Relaxed surfaces of CsLiGa2Se2Te2 (I-4m2)

Miller indices refer to the conventional cell with roughly a = 4.2 Å, c = 27.3 Å. A slab's termination, or an adsorbate's site, needn't be the most stable one. Unless it was free, the lattice is the bulk crystal's, which may come from another functional.

A (103) slab (6 Cs, 12 Ga, 6 Li, 12 Se and 12 Te atoms), relaxed in r2SCAN+rVV10 with the first 20 atoms held:
48
Lattice="8.1982 0 0 -2.0496 15.1224 0 0 0 27.615" pbc="T T F"
Cs 2.05 4.645 11.935
Cs 6.149 4.645 11.935
Ga 2.05 0.094 12.153
Ga 6.149 0.094 12.153
Te 0 1.564 12.808
Te 4.099 1.564 12.808
Li 2.05 11.789 12.871
Li 6.149 11.789 12.871
Se 0 13.114 13.461
Se 4.099 13.114 13.461
Ga 0 8.362 13.589
Ga 4.099 8.362 13.589
Se 2.05 9.63 14.154
Se 6.149 9.63 14.154
Te 0 6.058 14.807
Te 4.099 6.058 14.807
Cs 2.05 2.978 15.68
Cs 6.149 2.978 15.68
Ga 0 13.55 15.898
Ga 4.099 13.55 15.898
Ga 2.065 1.515 7.785
Cs 6.181 6.465 7.914
Te 0.096 3.462 8.731
Te 4.032 3.468 8.735
Ga 6.161 2.192 9.013
Li 2.037 13.735 9.468
Li 6.162 13.718 9.493
Se 4.103 14.987 9.671
Se -0.002 14.884 9.788
Se 2.086 11.335 10.177
Se 6.097 11.304 10.151
Ga 4.079 10.069 10.328
Ga 0 10.216 10.717
Te 0.037 7.713 10.976
Te 4.069 7.664 10.97
Li 2.028 10.325 16.577
Li 6.174 9.988 16.652
Te 2.054 14.969 16.727
Te 6.143 15.039 16.663
Se 4.158 11.446 16.919
Se -0.059 11.488 17.015
Ga 0.135 6.805 17.399
Ga 3.972 6.814 17.405
Se 2.051 8.213 17.89
Se 6.155 7.781 18.086
Te 0.664 4.59 18.744
Te 3.447 4.592 18.738
Cs 6.066 12.651 19.563

A (103) slab (6 Cs, 12 Ga, 6 Li, 12 Se and 12 Te atoms), relaxed in r2SCAN+rVV10 with the first 20 atoms held:
48
Lattice="8.1982 0 0 -2.0496 15.1224 0 0 0 27.615" pbc="T T F"
Cs 2.05 4.645 11.935
Cs 6.149 4.645 11.935
Ga 2.05 0.094 12.153
Ga 6.149 0.094 12.153
Te 0 1.564 12.808
Te 4.099 1.564 12.808
Li 2.05 11.789 12.871
Li 6.149 11.789 12.871
Se 0 13.114 13.461
Se 4.099 13.114 13.461
Ga 0 8.362 13.589
Ga 4.099 8.362 13.589
Se 2.05 9.63 14.154
Se 6.149 9.63 14.154
Te 0 6.058 14.807
Te 4.099 6.058 14.807
Cs 2.05 2.978 15.68
Cs 6.149 2.978 15.68
Ga 0 13.55 15.898
Ga 4.099 13.55 15.898
Ga 2.057 1.517 7.772
Cs 6.161 6.441 7.878
Te 0.094 3.466 8.722
Te 4.02 3.466 8.727
Ga 6.157 2.197 9.002
Li 6.163 13.744 9.486
Li 2.035 13.758 9.459
Se 4.102 14.993 9.662
Se -0.001 14.893 9.781
Se 6.115 11.326 10.16
Se 2.077 11.357 10.189
Ga 4.086 10.087 10.427
Ga 0.005 10.164 10.562
Te 0.033 7.703 10.94
Te 4.069 7.666 10.947
Li 2.026 10.341 16.592
Te 6.144 15.037 16.649
Li 6.176 10.009 16.653
Te 2.054 14.972 16.703
Se 4.155 11.432 16.879
Se -0.055 11.481 16.993
Ga 0.133 6.822 17.393
Ga 3.971 6.826 17.394
Se 2.051 8.223 17.89
Se 6.152 7.794 18.083
Te 0.662 4.602 18.732
Te 3.445 4.603 18.73
Cs 6.061 12.61 19.535
